Relaxed point defects in LiCu2PS4 (I-42m)

Each is one defect in a periodic cell, named by the atoms that it adds and removes. Nearby atoms may have rearranged, and its site needn't be the most stable one. Unless it was free, the lattice is the bulk crystal's, which may come from another functional.

Li in place of one S atom (Cu12Li7P6S23, charge -3), loosely relaxed in r2SCAN:
48
Lattice="-8.1328 2.7109 -4.8552 -2.7109 8.1328 4.8552 2.7109 8.1328 -4.8552" pbc="T T T"
S -4.552 10.005 -8.746
Cu -5.463 8.413 -7.405
Li -5.245 11.134 -6.982
S -1.463 9.69 -6.469
S -4.165 6.758 -6.262
S -6.539 15.199 -5.926
S -6.644 9.386 -5.677
Li -7.658 13.228 -5.189
P -5.365 5.566 -5.025
Li -2.692 8.212 -4.974
P -5.345 10.775 -4.676
Li 1.897 8.78 -4.639
P -5.328 16.202 -4.497
S -3.95 14.637 -3.909
S -4.155 4.393 -3.804
S -1.184 11.884 -3.836
S -1.107 6.72 -3.718
S -6.468 6.725 -3.64
S -4.141 9.547 -3.495
S -6.594 11.891 -3.44
Cu -5.367 2.673 -3.126
Cu -8.089 5.862 -2.573
S 1.179 9.797 -2.579
Cu -2.647 5.551 -2.544
Cu -5.32 13.53 -2.457
Cu -2.879 16.127 -2.523
Cu -2.588 10.798 -2.393
Cu -0.073 13.391 -2.431
Cu 0.119 7.83 -2.174
Cu -5.403 8.177 -2.217
Cu -8.18 10.732 -2.238
S -1.587 3.931 -1.363
S -3.841 6.905 -1.166
S -3.857 12.301 -1.16
S -9.325 12.495 -1.242
S -1.544 14.743 -1.248
S -1.49 9.217 -1.074
S -6.896 9.317 -0.998
P -2.725 2.474 -0.301
Li -5.229 5.156 -0.334
P -2.663 13.56 -0.035
P -2.707 8.085 0.1
Li -5.365 10.816 0.053
Li -0.199 5.255 0.15
S -1.451 12.408 1.132
S -1.571 6.887 1.336
S -3.901 9.261 1.291
Cu -2.696 10.943 2.338

Li in place of one S atom (Cu12Li7P6S23, charge -2, atomic moments summing to 0.7 μB), loosely relaxed in r2SCAN:
48
Lattice="-8.1328 2.7109 -4.8552 -2.7109 8.1328 4.8552 2.7109 8.1328 -4.8552" pbc="T T T"
Cu -5.438 8.315 -7.362
Li -5.126 11.014 -6.987
S -1.481 9.7 -6.365
S -4.19 6.707 -6.204
S -6.577 15.178 -6.034
S -6.607 9.373 -5.686
Li -7.658 13.16 -5.273
P -5.399 5.542 -4.988
Li -2.709 8.191 -4.912
Li 2.023 8.705 -4.725
P -5.323 10.777 -4.677
P -5.412 16.273 -4.722
S -7.069 17.901 -3.88
S -4.165 4.392 -3.782
S -1.151 11.892 -3.785
S -4.105 14.835 -3.821
S -6.475 6.738 -3.654
S -1.118 6.712 -3.694
S -4.144 9.562 -3.469
S -6.592 11.927 -3.485
Cu -5.283 2.653 -3.082
Cu -8.063 5.797 -2.623
S 1.309 9.661 -2.634
Cu -2.682 5.579 -2.514
Cu -2.883 16.218 -2.485
Cu -2.582 10.812 -2.388
Cu -5.351 13.54 -2.439
Cu -0.105 13.454 -2.447
Cu -8.201 10.819 -2.305
Cu -5.391 8.178 -2.224
Cu 0.11 7.799 -2.144
S -1.604 3.95 -1.372
S -3.848 12.335 -1.187
S -9.378 12.471 -1.206
S -1.551 14.792 -1.234
S -3.905 6.889 -1.118
S -1.515 9.199 -1.112
S -6.927 9.365 -1.086
P -2.696 2.498 -0.271
Li -5.294 5.232 -0.094
Li -5.354 10.849 0.026
P -2.673 13.579 -0.025
Li -0.214 5.271 0.112
P -2.734 8.099 0.091
S -1.451 12.396 1.104
S -1.576 6.916 1.312
S -3.915 9.297 1.276
Cu -2.697 10.961 2.347

Li in place of one P atom (Cu12Li7P5S24, charge -4), relaxed in r2SCAN:
48
Lattice="-8.1328 2.7109 -4.8552 -2.7109 8.1328 4.8552 2.7109 8.1328 -4.8552" pbc="T T T"
Li -5.401 10.863 -9.226
Cu -5.529 8.125 -7.341
S -6.789 9.514 -6.194
S -4.07 12.143 -6.158
S -4.298 6.65 -6.076
S -1.144 9.714 -6.118
S -6.614 15.026 -6.036
P -5.44 5.474 -4.867
Li -8.072 8.223 -4.851
Li -2.772 8.236 -4.941
Li -5.424 10.809 -4.87
Li -2.795 13.474 -4.856
Li -8.065 13.481 -4.774
P -5.407 16.23 -4.849
S -4.139 4.222 -3.835
S -1.292 6.623 -3.807
S -6.573 6.656 -3.65
S -4.07 9.475 -3.581
S 1.096 9.721 -3.562
S -1.202 12.051 -3.623
S -4.216 15.059 -3.623
S -6.529 17.375 -3.552
S -6.762 12.115 -3.547
Cu -5.379 2.811 -2.509
Cu -2.716 5.418 -2.471
Cu -0.055 8.036 -2.499
Cu -8.082 5.386 -2.438
Cu -5.303 8.105 -2.376
Cu -2.695 10.728 -2.415
Cu -5.5 13.53 -2.435
Cu -0.006 13.546 -2.368
Cu -8.179 10.946 -2.333
S -3.804 12.434 -1.386
S -6.988 9.254 -1.273
S -1.493 3.962 -1.164
S -3.893 6.837 -1.093
S -1.469 9.264 -1.129
S -1.438 14.825 -1.091
S -9.457 12.348 -1.047
Li -5.393 10.861 -0.444
P -2.722 2.756 0.009
P -2.69 8.105 0.013
P -2.725 13.565 -0.046
S -3.938 9.353 1.128
S -1.569 12.303 1.1
S -1.55 6.97 1.297
Cu -5.37 8.124 2.436
Cu -2.732 10.834 2.436

Li in place of one P atom (Cu12Li7P5S24, charge -3, atomic moments summing to 0.8 μB), relaxed in r2SCAN:
48
Lattice="-8.1328 2.7109 -4.8552 -2.7109 8.1328 4.8552 2.7109 8.1328 -4.8552" pbc="T T T"
Li -5.393 10.876 -9.249
Cu -5.527 8.117 -7.338
S -6.812 9.485 -6.19
S -4.073 12.148 -6.186
S -4.285 6.663 -6.08
S -1.16 9.703 -6.117
S -6.619 15.008 -6.03
Li -5.441 10.818 -4.976
P -5.431 5.469 -4.87
Li -2.791 8.268 -4.925
Li -2.787 13.474 -4.88
Li -8.111 8.203 -4.847
Li -8.04 13.466 -4.753
P -5.421 16.209 -4.832
S -4.13 4.224 -3.841
S -1.285 6.627 -3.797
S -6.561 6.671 -3.668
S 1.104 9.731 -3.567
S -1.207 12.049 -3.632
S -4.215 15.04 -3.627
S -6.531 17.385 -3.556
S -4.123 9.539 -3.547
S -6.717 12.065 -3.51
Cu -5.365 2.819 -2.515
Cu -8.063 5.422 -2.458
Cu -2.712 5.414 -2.472
Cu -0.051 8.052 -2.484
Cu -5.296 8.123 -2.366
Cu -2.692 10.713 -2.396
Cu -5.509 13.514 -2.406
Cu -0.003 13.534 -2.366
Cu -8.161 10.939 -2.314
S -3.792 12.437 -1.361
S -7.002 9.231 -1.257
S -1.503 3.952 -1.168
S -3.888 6.845 -1.113
S -1.454 9.273 -1.127
S -9.444 12.355 -1.067
S -1.431 14.829 -1.096
Li -5.4 10.854 -0.425
P -2.73 2.749 0.002
P -2.698 8.106 0.019
P -2.709 13.582 -0.038
S -3.942 9.353 1.124
S -1.572 12.303 1.105
S -1.555 6.971 1.294
Cu -5.378 8.12 2.435
Cu -2.744 10.832 2.434

Cu in place of one S atom (Cu13Li6P6S23, charge -1), loosely relaxed in r2SCAN:
48
Lattice="-8.1328 2.7109 -4.8552 -2.7109 8.1328 4.8552 2.7109 8.1328 -4.8552" pbc="T T T"
Cu -5.482 8.193 -7.212
Cu -4.886 11.424 -6.721
S -1.445 9.686 -6.186
S -4.161 6.689 -6.065
S -6.703 14.994 -6.121
S -6.696 9.409 -5.724
P -5.404 5.516 -4.92
P -0.176 10.798 -4.873
P -5.491 16.179 -4.908
Li -2.688 8.175 -4.777
P -5.356 10.721 -4.747
Li -8.096 13.476 -4.725
S -1.445 12.153 -3.821
S -4.261 14.992 -3.761
S -4.226 4.344 -3.678
S -6.712 17.407 -3.749
S -6.526 6.704 -3.644
S -1.09 6.721 -3.611
S -6.553 11.963 -3.553
S -4.167 9.607 -3.475
S 1.86 9.22 -3.425
Cu -5.307 2.636 -2.86
Cu -8.177 5.677 -2.67
Cu -2.652 5.516 -2.489
Cu -0.13 13.466 -2.5
Cu -2.859 16.317 -2.464
Cu -8.148 10.835 -2.404
Cu -2.636 10.883 -2.358
Cu -5.39 13.539 -2.403
Cu 0.267 8.117 -2.25
Cu -5.4 8.157 -2.294
S -9.288 12.493 -1.304
S -1.587 14.774 -1.273
S -1.656 3.912 -1.242
S -3.849 6.955 -1.183
S -7.006 9.29 -1.186
S -1.431 9.311 -1.171
S -3.9 12.374 -1.134
Li -5.543 5.425 -0.33
P -2.693 8.162 0.022
Li -5.446 10.85 0.008
P -2.709 13.617 0.01
Li -0.229 5.264 0.125
S -3.922 9.337 1.208
S -1.527 12.412 1.194
S -1.585 6.962 1.282
Cu -2.802 10.925 2.425
Li -2.566 8.06 4.566

Cu in place of one S atom (Cu13Li6P6S23, charge -3), loosely relaxed in r2SCAN:
48
Lattice="-8.1328 2.7109 -4.8552 -2.7109 8.1328 4.8552 2.7109 8.1328 -4.8552" pbc="T T T"
S -4.616 10.026 -8.509
Cu -5.531 8.352 -7.28
Cu -5.123 11.409 -6.864
S -1.418 9.676 -6.446
S -4.19 6.708 -6.256
S -6.503 15.243 -5.963
S -6.811 9.28 -5.589
Li -7.778 13.354 -5.146
P -5.354 5.495 -5.009
Li -2.692 8.186 -5.005
P -5.449 10.71 -4.817
P -5.237 16.259 -4.593
Li 1.917 8.791 -4.537
S -1.177 11.906 -3.867
S -3.941 14.689 -3.924
S -4.129 4.329 -3.796
S -1.099 6.704 -3.727
S -6.421 6.655 -3.617
S -4.14 9.586 -3.614
S -6.591 11.93 -3.535
Cu -5.425 2.734 -2.959
Cu -2.63 5.525 -2.545
Cu -8 5.779 -2.487
S 1.136 9.837 -2.504
Cu -0.073 13.401 -2.459
Cu -5.318 13.539 -2.509
Cu -2.834 16.129 -2.52
Cu -2.602 10.814 -2.449
Cu -5.315 8.172 -2.313
Cu -8.136 10.767 -2.312
Cu 0.146 7.823 -2.172
S -1.548 3.927 -1.345
S -3.848 6.881 -1.179
S -3.847 12.325 -1.207
S -9.339 12.435 -1.214
S -1.511 14.751 -1.232
S -1.527 9.222 -1.119
S -6.824 9.328 -1.122
Li -5.336 5.093 -0.435
P -2.696 2.472 -0.295
Li -5.342 10.821 -0.019
P -2.653 13.556 -0.047
P -2.731 8.094 0.068
Li -0.284 5.142 0.346
S -1.442 12.378 1.111
S -1.597 6.934 1.335
S -3.919 9.287 1.254
Cu -2.676 10.914 2.341

Cu in place of one S atom (Cu13Li6P6S23, charge -2, atomic moments summing to 0.8 μB), loosely relaxed in r2SCAN:
48
Lattice="-8.1328 2.7109 -4.8552 -2.7109 8.1328 4.8552 2.7109 8.1328 -4.8552" pbc="T T T"
S -4.44 9.862 -8.504
Cu -5.531 8.337 -7.255
Cu -5.017 11.282 -6.879
S -1.419 9.701 -6.351
S -4.217 6.684 -6.218
S -6.519 15.187 -6.081
S -6.803 9.253 -5.574
Li -7.795 13.286 -5.213
P -5.371 5.482 -4.987
Li -2.699 8.17 -4.964
P -5.428 10.667 -4.804
Li 2.036 8.703 -4.624
S -4.115 4.329 -3.804
S -1.138 11.911 -3.811
S -4.095 14.9 -3.834
S -1.119 6.695 -3.725
S -6.427 6.646 -3.612
S -4.137 9.574 -3.574
S -6.57 11.954 -3.583
Cu -5.349 2.744 -2.911
Cu -7.975 5.657 -2.552
S 1.237 9.666 -2.551
Cu -2.668 5.555 -2.522
Cu -0.084 13.446 -2.46
Cu -5.354 13.557 -2.498
Cu -2.826 16.223 -2.483
Cu -2.592 10.822 -2.444
Cu -8.151 10.852 -2.37
Cu -5.319 8.162 -2.305
Cu 0.1 7.751 -2.141
S -1.556 3.963 -1.353
S -1.551 9.199 -1.154
S -6.869 9.368 -1.19
S -9.367 12.431 -1.204
S -3.835 12.36 -1.247
S -1.513 14.798 -1.229
S -3.905 6.869 -1.127
P -2.66 2.51 -0.271
Li -5.368 5.189 -0.179
Li -5.332 10.848 -0.065
P -2.659 13.575 -0.051
P -2.756 8.11 0.069
P -8.053 8.176 0.063
Li -0.307 5.145 0.35
S -1.437 12.385 1.083
S -3.928 9.333 1.239
S -1.606 6.968 1.325
Cu -2.675 10.947 2.345

Cu in place of one P atom (Cu13Li6P5S24, charge -4), loosely relaxed in r2SCAN:
48
Lattice="-8.1328 2.7109 -4.8552 -2.7109 8.1328 4.8552 2.7109 8.1328 -4.8552" pbc="T T T"
Li -5.392 10.872 -9.189
Cu -5.526 8.131 -7.358
S -6.777 9.535 -6.215
S -4.128 12.093 -6.194
S -4.3 6.656 -6.084
S -1.155 9.716 -6.127
S -6.638 15 -6.02
P -5.438 5.479 -4.867
Li -8.053 8.242 -4.851
Li -2.801 8.267 -4.938
Cu -5.42 10.749 -4.89
Li -2.826 13.436 -4.903
P -5.41 16.205 -4.848
Li -8.027 13.436 -4.706
S -4.133 4.23 -3.839
S -1.288 6.643 -3.81
S -6.571 6.662 -3.643
S -4.083 9.509 -3.552
S 1.086 9.737 -3.576
S -1.219 12.064 -3.637
S -4.199 15.034 -3.635
S -6.513 17.366 -3.552
S -6.697 12.051 -3.507
Cu -5.365 2.827 -2.524
Cu -8.091 5.405 -2.451
Cu -2.703 5.43 -2.481
Cu -0.058 8.052 -2.515
Cu -5.299 8.108 -2.36
Cu -2.684 10.734 -2.38
Cu -5.494 13.545 -2.428
Cu -0.01 13.539 -2.365
Cu -8.195 10.954 -2.326
S -3.8 12.44 -1.366
S -7.008 9.237 -1.276
S -1.493 3.977 -1.171
S -3.888 6.839 -1.097
S -1.455 9.276 -1.112
S -1.427 14.839 -1.083
S -9.459 12.357 -1.048
Li -5.402 10.85 -0.48
P -2.733 2.769 -0.004
P -2.688 8.105 0.015
P -2.715 13.579 -0.043
S -3.94 9.351 1.125
S -1.569 12.31 1.107
S -1.551 6.966 1.299
Cu -5.375 8.121 2.434
Cu -2.743 10.839 2.432

Cu in place of one P atom (Cu13Li6P5S24, charge -3, atomic moments summing to 0.9 μB), loosely relaxed in r2SCAN:
48
Lattice="-8.1328 2.7109 -4.8552 -2.7109 8.1328 4.8552 2.7109 8.1328 -4.8552" pbc="T T T"
Li -5.386 10.881 -9.232
Cu -5.521 8.137 -7.343
S -6.804 9.531 -6.202
S -4.121 12.086 -6.214
S -4.281 6.658 -6.088
S -1.165 9.702 -6.115
S -6.631 14.991 -6.021
P -5.43 5.467 -4.877
Li -8.092 8.213 -4.852
Li -2.819 8.292 -4.904
Cu -5.447 10.765 -4.901
Li -2.805 13.447 -4.933
P -5.42 16.193 -4.836
Li -8.016 13.43 -4.702
S -4.132 4.229 -3.839
S -1.281 6.643 -3.796
S -6.556 6.664 -3.659
S -1.216 12.066 -3.652
S 1.097 9.743 -3.585
S -4.205 15.019 -3.642
S -6.523 17.373 -3.562
S -4.138 9.599 -3.519
S -6.67 12 -3.484
Cu -5.349 2.813 -2.531
Cu -8.073 5.42 -2.468
Cu -2.702 5.421 -2.48
Cu -0.061 8.078 -2.511
Cu -5.304 8.129 -2.364
Cu -2.661 10.75 -2.37
Cu -5.496 13.525 -2.411
Cu -0.006 13.53 -2.363
Cu -8.191 10.923 -2.315
S -7.013 9.221 -1.259
S -3.793 12.442 -1.34
S -1.502 3.958 -1.179
S -3.88 6.86 -1.131
S -1.453 9.285 -1.112
S -9.442 12.358 -1.077
S -1.427 14.834 -1.092
Li -5.403 10.846 -0.444
P -2.735 2.761 -0.01
P -2.697 8.11 0.019
P -2.706 13.591 -0.033
S -3.946 9.349 1.126
S -1.565 12.322 1.122
S -1.557 6.958 1.284
Cu -5.385 8.114 2.433
Cu -2.745 10.835 2.424

P in place of one Li atom (Cu12Li5P7S24, charge +4), loosely relaxed in r2SCAN:
48
Lattice="-8.1328 2.7109 -4.8552 -2.7109 8.1328 4.8552 2.7109 8.1328 -4.8552" pbc="T T T"
Cu -2.811 10.884 -7.271
Cu -5.432 13.409 -7.278
Cu -5.457 8.207 -7.248
S -4.378 6.506 -6.132
S -1.207 9.653 -6.125
S -6.617 15.026 -6.103
S -6.622 9.675 -5.972
S -4.197 12.09 -5.898
Li -2.777 8.114 -4.926
Li -8.12 8.122 -4.831
P -5.427 10.856 -4.788
Li -8.148 13.523 -4.812
P -5.425 5.423 -4.742
Li -2.692 13.579 -4.617
S -4.215 4.178 -3.698
S 1.292 9.479 -3.686
S -6.838 17.667 -3.702
S -6.635 6.565 -3.598
S -1.23 6.634 -3.639
S -4.229 9.636 -3.628
S -1.043 11.908 -3.569
S -6.606 12.051 -3.572
S -4.363 15.248 -3.542
Cu -8.194 10.851 -2.464
Cu -2.729 5.408 -2.418
Cu -5.374 8.117 -2.429
Cu 0.024 8.118 -2.409
Cu -2.709 10.805 -2.442
Cu -5.416 13.584 -2.405
S -3.697 12.546 -1.372
S -6.945 9.315 -1.298
S -1.481 3.885 -1.244
S -3.93 6.878 -1.198
S -1.5 9.318 -1.232
S -9.471 12.189 -1.206
S -1.317 14.931 -1.169
Li -5.357 10.932 -0.255
P -8.079 8.088 -0.174
P -2.732 2.74 -0.141
P -2.715 8.122 -0.068
P -0.002 16.251 0.002
P -2.745 13.547 0.131
S -3.927 9.37 1.04
S -1.531 6.948 1.126
S -1.536 12.38 1.272
Cu -2.662 5.462 2.407
Cu -5.317 8.181 2.39
Cu -2.72 10.725 2.404

P in place of one Li atom (Cu12Li5P7S24, charge +2), loosely relaxed in r2SCAN:
48
Lattice="-8.1328 2.7109 -4.8552 -2.7109 8.1328 4.8552 2.7109 8.1328 -4.8552" pbc="T T T"
Cu -5.479 8.219 -7.375
S -4.28 6.66 -6.095
S -1.192 9.687 -6.067
S -4.246 12.028 -6.037
S -6.59 15.047 -6.026
S -6.641 9.621 -5.878
P -5.463 5.427 -4.879
Li -2.76 8.165 -4.882
P -5.405 10.869 -4.778
Li -8.105 13.511 -4.796
Li -8.191 8.089 -4.723
P 2.073 7.472 -3.965
S -4.223 4.252 -3.707
S 1.184 9.743 -3.702
S -6.534 17.468 -3.69
S -6.597 6.619 -3.637
S -1.234 6.609 -3.637
S -4.2 9.676 -3.617
S -6.586 12.049 -3.575
S -1.181 12.091 -3.6
S -4.178 15.1 -3.592
Cu 0.099 8.076 -2.512
Cu -5.422 2.744 -2.446
Cu -8.121 5.413 -2.443
Cu -2.771 5.438 -2.436
Cu -5.37 8.118 -2.447
Cu -2.654 10.818 -2.411
Cu -8.133 10.883 -2.367
Cu -5.424 13.61 -2.4
S -1.527 3.952 -1.213
S -3.895 6.944 -1.182
S -6.905 9.304 -1.231
S -1.446 9.29 -1.22
S -3.858 12.393 -1.248
S -9.367 12.31 -1.11
S -1.427 14.821 -1.01
P -2.767 2.828 -0.054
P -8.022 8.081 -0.056
Li -5.425 5.429 -0.016
P -2.682 8.126 -0.004
Li -5.422 10.847 -0.035
P -2.792 13.486 0.081
S -1.511 6.982 1.24
S -3.863 9.359 1.162
S -1.57 12.327 1.257
Cu -2.668 5.468 2.477
Cu -5.329 8.184 2.452
Cu -2.695 10.785 2.513

P in place of one Li atom (Cu12Li5P7S24, charge +1, atomic moments summing to 0.7 μB), relaxed in r2SCAN:
48
Lattice="-8.1328 2.7109 -4.8552 -2.7109 8.1328 4.8552 2.7109 8.1328 -4.8552" pbc="T T T"
Cu -2.769 10.817 -7.337
Cu -5.459 13.496 -7.343
Cu -5.419 8.15 -7.237
S -1.238 9.688 -6.071
S -4.264 12.008 -6.072
S -6.593 15.011 -6.053
S -4.204 6.619 -6.029
S -6.632 9.61 -5.954
P -5.409 5.422 -4.846
Li -2.725 8.159 -4.818
P -5.423 10.845 -4.82
Li -8.121 13.543 -4.761
Li -8.151 8.118 -4.747
P 2.382 7.858 -4.452
S -4.228 4.215 -3.66
S 1.061 9.694 -3.684
S -6.579 17.346 -3.689
S -6.596 6.587 -3.628
S -1.216 6.624 -3.588
S -4.217 9.678 -3.622
S -6.58 12.037 -3.591
S -1.233 12.122 -3.617
S -4.154 15.043 -3.624
Cu -2.758 5.424 -2.41
Cu -5.394 8.122 -2.44
Cu 0.05 8.104 -2.383
Cu -2.686 10.838 -2.396
Cu -8.13 10.864 -2.388
Cu -5.392 13.569 -2.384
S -1.537 3.941 -1.176
S -3.889 6.964 -1.193
S -6.919 9.289 -1.21
S -1.484 9.344 -1.163
S -3.836 12.408 -1.198
S -9.318 12.339 -1.147
S -1.42 14.864 -1.037
Li -5.439 5.417 -0.102
P -2.817 2.82 -0.04
P -8.044 8.042 -0.039
P -2.702 8.152 0.011
Li -5.417 10.847 -0.041
P -2.77 13.506 0.155
S -1.523 6.981 1.228
S -3.889 9.361 1.194
S -1.546 12.355 1.307
Cu -2.671 5.469 2.481
Cu -5.371 8.179 2.455
Cu -2.709 10.79 2.531

P in place of one Cu atom (Cu11Li6P7S24, charge +4), loosely relaxed in r2SCAN:
48
Lattice="-8.1328 2.7109 -4.8552 -2.7109 8.1328 4.8552 2.7109 8.1328 -4.8552" pbc="T T T"
Cu -5.44 8.091 -7.261
S -4.303 12.15 -6.203
S -6.632 9.621 -6.072
S -1.15 9.626 -6.059
S -6.597 14.961 -6.143
S -4.278 6.616 -5.986
P -5.365 5.27 -4.941
Li -2.712 8.149 -4.798
Li -8.044 18.865 -4.847
P -5.622 10.786 -4.743
S -1.118 6.673 -3.694
S -4.3 9.697 -3.653
S -1.239 12.012 -3.672
S -4.202 4.243 -3.641
S 1.255 9.69 -3.588
S -6.668 12.072 -3.583
S -4.189 15.038 -3.6
S -6.585 17.356 -3.612
S -6.749 6.61 -3.543
Cu -5.397 2.715 -2.484
Cu -2.639 5.5 -2.493
Cu 0.012 13.478 -2.48
P -8.15 5.458 -2.437
Cu 0.041 8.151 -2.403
Cu -8.217 10.823 -2.441
Cu -2.757 10.829 -2.412
Cu -5.415 13.587 -2.358
Cu -5.452 8.146 -2.342
S -1.511 3.914 -1.27
S -3.879 6.939 -1.26
S -1.53 9.322 -1.226
S -6.935 9.392 -1.159
S -9.378 12.337 -1.216
S -3.873 12.393 -1.2
S -1.426 14.721 -1.199
P -2.776 2.841 -0.109
Li -0.114 5.48 -0.08
Li -5.337 5.497 -0.01
P -2.716 8.138 -0.024
Li -5.317 10.881 0.024
P -2.661 13.566 -0.01
P -7.962 8.184 0.104
Li -0.131 10.764 0.052
S -1.538 6.921 1.166
S -3.896 9.31 1.177
S -1.505 12.365 1.2
Cu -5.338 8.084 2.432
Cu -2.707 10.835 2.365
